Relaxed structures from a DFT study of the reaction Al(CH3)3* → Al(CH3)2* + CH3* on Al/Ni-terminated NiAl(110) precovered with 5.3 CH3 per nm²

They can include metastable forms and reference structures, such as a clean host or a free molecule. Learned potentials proposed many of the starting structures, and made any amorphous part.

A slab (Al32C5H15Ni32), relaxed in rev-vdW-DF2 with the first 32 atoms held:
84
Lattice="9.9787 0 0 -3.3262 9.408 0 0 0 25" pbc="T T F"
Ni 0 0 6
Al 2.495 0 6
Ni 4.989 0 6
Al 7.484 0 6
Al -0.832 2.352 6
Ni 1.663 2.352 6
Al 4.158 2.352 6
Ni 6.652 2.352 6
Ni -1.663 4.704 6
Al 0.832 4.704 6
Ni 3.326 4.704 6
Al 5.821 4.704 6
Al -2.495 7.056 6
Ni 0 7.056 6
Al 2.495 7.056 6
Ni 4.989 7.056 6
Al 0.832 1.176 8.037
Ni 3.326 1.176 8.037
Al 5.821 1.176 8.037
Ni 8.316 1.176 8.037
Ni 0 3.528 8.037
Al 2.495 3.528 8.037
Ni 4.989 3.528 8.037
Al 7.484 3.528 8.037
Al -0.832 5.88 8.037
Ni 1.663 5.88 8.037
Al 4.158 5.88 8.037
Ni 6.653 5.88 8.037
Ni -1.663 8.232 8.037
Al 0.832 8.232 8.037
Ni 3.326 8.232 8.037
Al 5.821 8.232 8.037
Ni 4.999 0 10.017
Al 4.18 2.337 10.008
Al 0.866 4.7 9.992
Ni 3.356 4.691 10.049
Al -2.485 7.048 10.007
Ni 0.018 7.037 10.021
Al 2.508 7.037 10.037
Ni 5.01 7.032 10.015
Al 4.157 9.38 10
Ni 0.037 0.002 10.104
Ni 1.677 2.314 10.129
Al -0.802 2.353 10.121
Ni 6.67 2.362 10.112
Ni -1.648 4.67 10.126
Al 5.853 4.69 10.124
Al -0.824 9.4 10.106
Ni 8.243 1.077 11.905
Ni 3.386 1.235 12
Ni 4.918 3.457 12.009
Al 2.499 3.564 12.041
Ni 0.092 3.685 11.971
Al -0.821 5.924 12.03
Ni 1.667 5.907 11.995
Ni 6.681 5.988 12.016
Ni -1.713 8.17 11.996
Ni 3.305 8.194 11.959
Al 5.846 1.102 12.107
Al 4.199 5.88 12.118
Al 0.844 8.234 12.071
Al 5.729 8.24 12.066
Al 0.812 1.154 12.335
Al 7.518 3.502 12.31
C 4.628 1.965 13.705
C 1.354 4.321 13.706
C -1.936 6.719 13.701
H 3.659 1.549 14.056
H 4.676 3.018 14.06
H 0.379 3.929 14.057
H 1.438 5.371 14.059
H 7.075 6.313 14.071
H -1.868 7.767 14.062
H 5.402 1.426 14.29
H 2.114 3.757 14.286
H -1.156 6.17 14.268
C 0.661 1.136 14.371
C 7.541 3.431 14.352
H 0.397 0.126 14.723
H -0.126 1.816 14.728
H 7.559 2.388 14.706
H 6.647 3.923 14.767
H 8.422 3.934 14.779
H 1.608 1.42 14.859
